Relaxed structures: VSi2 on CdSe(0001)

The contact is strained to fit the semiconductor's face, in one or more orientations, and the learned potential PET-MAD chose the terminations. DFT then relaxed each cell, with the semiconductor's middle held.

A periodic cell with two interfaces (Cd21Se24Si48V25), relaxed in r2SCAN:
118
Lattice="0 7.5277 0 -6.5192 -3.7639 0 2.1928 4.8995 45.0299" pbc="T T T"
Se -4.346 2.509 1.332
Se 0 2.509 1.332
Se -2.173 6.273 1.332
Cd -4.346 0 2.212
Cd -2.173 3.764 2.212
Cd 0 7.528 2.212
Se -4.346 0 4.877
Se -2.173 3.764 4.877
Se 0 7.528 4.877
Cd -4.346 2.509 5.757
Cd 0 2.509 5.757
Cd -2.173 6.273 5.757
Se -4.356 2.505 8.399
Se -0.013 2.505 8.409
Se -2.185 6.271 8.411
Cd -0.016 7.53 9.248
Cd -4.361 -0.009 9.257
Cd -2.176 3.771 9.252
Se -4.316 0.064 11.895
Se -2.339 3.53 11.883
Se 0.194 7.299 11.88
V -4.326 2.373 12.424
V 0.028 7.41 14.341
V -4.334 -0.067 14.393
V -2.18 3.644 14.366
Si -2.101 1.099 14.527
Si 0 2.433 14.504
Si -0.027 4.856 14.513
Si -2.169 6.187 14.515
Si -4.325 4.926 14.55
Si -4.327 2.402 14.671
Si -2.174 2.388 16.636
Si -2.134 4.905 16.636
Si -4.339 6.17 16.64
Si 0.008 6.158 16.633
Si 0.034 8.672 16.636
Si -4.306 1.114 16.67
V 0.013 3.646 16.683
V -4.322 3.663 16.691
V -2.141 7.413 16.687
Si -5.418 -0.769 18.812
Si -3.23 0.536 18.82
V -5.411 1.765 18.809
V -1.065 1.765 18.812
Si -3.241 2.993 18.807
Si -5.411 4.303 18.813
Si -1.065 4.302 18.807
V -3.24 5.529 18.804
Si -1.066 6.756 18.807
V -4.327 -0.117 20.946
Si -2.172 1.149 20.948
Si -4.305 2.382 20.942
Si 0.04 2.382 20.945
V -2.153 3.648 20.943
Si -4.346 4.912 20.943
Si -0.001 4.912 20.942
Si -2.133 6.146 20.943
V 0.021 7.41 20.944
Si -4.309 1.15 23.076
Si -2.17 2.381 23.077
V -4.326 3.647 23.081
V 0.02 3.647 23.081
Si -2.136 4.914 23.077
Si -4.343 6.143 23.076
Si 0.002 6.143 23.076
V -2.153 7.411 23.081
Si 0.038 8.678 23.078
Si -3.236 0.537 25.225
V -1.067 1.764 25.218
Si -3.244 2.995 25.223
Si 1.102 2.995 25.223
Si -1.063 4.3 25.225
V -3.24 5.528 25.219
V 1.106 5.528 25.218
Si -1.071 6.758 25.223
Si 1.111 8.064 25.225
V -4.33 -0.113 27.338
V -2.157 3.651 27.338
V 0.016 7.415 27.337
Si -2.177 1.143 27.392
Si -4.309 2.399 27.389
Si 0.037 2.399 27.389
Si -4.35 4.907 27.393
Si -0.004 4.907 27.392
Si -2.136 6.163 27.389
Si -4.308 1.108 29.488
Si -2.17 2.433 29.515
Si -2.135 4.872 29.487
Si -4.343 6.197 29.515
Si 0.003 6.196 29.514
Si 0.038 8.636 29.488
V -4.326 3.653 29.606
V 0.02 3.652 29.605
V -2.153 7.416 29.605
Se -4.322 3.64 32.195
Se 0.024 3.64 32.194
Se -2.149 7.404 32.195
Cd -4.314 1.116 33.109
Cd -2.141 4.879 33.109
Cd 0.032 8.644 33.109
Se -4.328 1.147 35.764
Se -2.155 4.911 35.764
Se 0.018 8.675 35.764
Cd -4.329 3.657 36.617
Cd 0.018 3.657 36.617
Cd -2.155 7.42 36.617
Se -4.326 3.645 39.273
Se 0.02 3.645 39.273
Se -2.153 7.409 39.273
Cd -4.326 1.136 40.153
Cd -2.153 4.899 40.153
Cd 0.02 8.663 40.153
Se -4.326 1.136 42.818
Se -2.153 4.899 42.818
Se 0.02 8.663 42.818
Cd -4.326 3.645 43.698
Cd 0.02 3.645 43.698
Cd -2.153 7.409 43.698
